Relaxed point defects in ZrHf2Al (I4/mmm)

Each is one defect in a periodic cell, named by the atoms that it adds and removes. Nearby atoms may have rearranged, and its site needn't be the most stable one. Unless it was free, the lattice is the bulk crystal's, which may come from another functional.

One Hf vacancy (Al12Hf23Zr12), relaxed in r2SCAN:
47
Lattice="6.3776 6.3776 4.5748 6.3776 -6.3776 -4.5748 8.5035 4.2517 -9.1497" pbc="T T T"
Hf 12.863 -2.016 -11.441
Al 10.675 -2.106 -9.164
Zr 12.832 0.024 -9.133
Al 10.657 2.157 -9.141
Al 14.881 2.19 -9.054
Zr 16.998 4.257 -9.139
Hf 8.515 -2.13 -6.888
Hf 10.657 -0.004 -6.897
Hf 8.501 2.122 -6.892
Hf 10.525 4.355 -6.866
Hf 14.891 0.023 -6.833
Hf 12.72 2.18 -6.842
Hf 17.048 2.184 -6.846
Hf 14.881 4.28 -6.818
Hf 12.746 6.391 -6.829
Hf 17.016 6.391 -6.828
Al 8.552 -4.265 -4.661
Zr 6.38 -6.319 -4.592
Zr 6.376 -2.221 -4.595
Zr 10.615 -2.147 -4.572
Al 8.487 -0.048 -4.584
Al 12.75 -0.01 -4.572
Zr 6.397 2.127 -4.6
Zr 10.6 2.116 -4.591
Zr 14.89 2.134 -4.576
Al 12.712 4.265 -4.587
Zr 10.555 6.39 -4.558
Zr 14.879 6.389 -4.564
Al 12.728 8.529 -4.562
Al 8.502 4.211 -4.518
Hf 4.361 -2.232 -2.279
Hf 8.394 -2.232 -2.286
Hf 6.371 -0.025 -2.308
Hf 10.578 -0.043 -2.294
Hf 4.285 2.127 -2.324
Hf 8.469 2.09 -2.301
Hf 12.755 2.098 -2.324
Hf 10.604 4.223 -2.299
Hf 6.392 4.257 -2.293
Hf 12.718 6.342 -2.293
Al 10.578 2.111 -0.078
Zr 4.26 0.014 0.005
Al 6.379 2.129 0.01
Zr 8.517 4.239 0.01
Al 10.649 6.34 0.007
Hf 6.376 4.279 2.328
Hf 8.56 6.337 2.279

One Zr vacancy (Al12Hf24Zr11), relaxed in r2SCAN:
47
Lattice="6.3776 6.3776 4.5748 6.3776 -6.3776 -4.5748 8.5035 4.2517 -9.1497" pbc="T T T"
Hf 12.753 -2.141 -11.499
Hf 14.881 -0.005 -11.499
Al 10.651 -2.141 -9.167
Zr 12.788 -0.046 -9.18
Al 10.641 2.111 -9.156
Al 14.88 2.084 -9.178
Hf 10.621 -0.001 -6.877
Hf 14.881 -0.004 -6.868
Hf 8.509 2.117 -6.923
Hf 12.747 2.119 -6.883
Hf 17.012 2.12 -6.888
Hf 10.635 4.237 -6.915
Hf 14.879 4.231 -6.862
Hf 12.757 6.371 -6.862
Hf 17.006 6.37 -6.865
Hf 8.496 -2.132 -6.843
Al 8.513 -4.24 -4.563
Zr 6.379 -2.065 -4.568
Al 8.527 0.025 -4.575
Zr 6.385 2.127 -4.602
Zr 10.629 2.126 -4.575
Al 8.506 4.229 -4.635
Al 12.732 4.226 -4.575
Zr 10.598 6.332 -4.61
Zr 14.879 6.317 -4.581
Al 12.746 8.492 -4.586
Zr 10.661 -2.08 -4.54
Al 12.753 0.023 -4.515
Zr 14.874 2.124 -4.548
Hf 4.253 -2.118 -2.284
Hf 8.501 -2.12 -2.288
Hf 6.38 0.021 -2.288
Hf 4.247 2.131 -2.261
Hf 8.512 2.132 -2.266
Hf 6.378 4.255 -2.282
Hf 10.638 4.253 -2.273
Hf 12.763 6.384 -2.307
Hf 10.624 0.015 -2.235
Hf 12.75 2.135 -2.227
Zr 4.306 0 0.001
Zr 8.449 0 -0.001
Al 10.618 2.14 0.007
Al 6.379 2.168 0.029
Zr 8.471 4.298 0.03
Al 10.607 6.393 0.018
Hf 6.378 4.257 2.35
Hf 8.506 6.392 2.349

One Al vacancy (Al11Hf24Zr12), relaxed in r2SCAN:
47
Lattice="6.3776 6.3776 4.5748 6.3776 -6.3776 -4.5748 8.5035 4.2517 -9.1497" pbc="T T T"
Hf 12.73 -2.129 -11.476
Hf 14.882 0.023 -11.475
Al 10.663 -2.125 -9.15
Zr 12.744 0.008 -9.151
Al 10.64 2.112 -9.157
Al 14.88 2.089 -9.152
Zr 8.506 4.238 -9.149
Hf 8.503 -2.121 -6.863
Hf 10.633 0.005 -6.862
Hf 8.505 2.099 -6.908
Hf 12.751 2.121 -6.862
Hf 17.011 2.12 -6.86
Hf 10.655 4.246 -6.903
Hf 14.881 4.247 -6.862
Hf 12.751 6.376 -6.866
Hf 17.008 6.376 -6.87
Hf 14.879 0.027 -6.816
Al 8.504 -4.252 -4.577
Zr 6.379 -2.132 -4.575
Zr 10.631 -2.124 -4.573
Al 8.504 0.037 -4.573
Al 12.745 0.014 -4.568
Zr 6.369 2.122 -4.574
Zr 10.64 2.118 -4.574
Zr 14.881 2.136 -4.571
Al 12.721 4.251 -4.574
Zr 10.638 6.382 -4.575
Zr 14.881 6.368 -4.579
Al 12.744 8.49 -4.577
Hf 4.251 -2.132 -2.295
Hf 8.504 -2.133 -2.287
Hf 6.377 0.007 -2.288
Hf 10.63 0.007 -2.28
Hf 4.256 2.127 -2.284
Hf 12.754 2.127 -2.279
Hf 12.751 6.384 -2.29
Hf 8.502 2.103 -2.249
Hf 6.352 4.258 -2.247
Hf 10.655 4.255 -2.249
Zr 4.25 -0.002 -0.002
Zr 8.502 0.006 0
Al 6.377 2.126 0.003
Al 10.629 2.126 0
Zr 8.501 4.265 0
Al 10.641 6.391 0.002
Hf 6.375 4.249 2.286
Hf 8.506 6.38 2.289
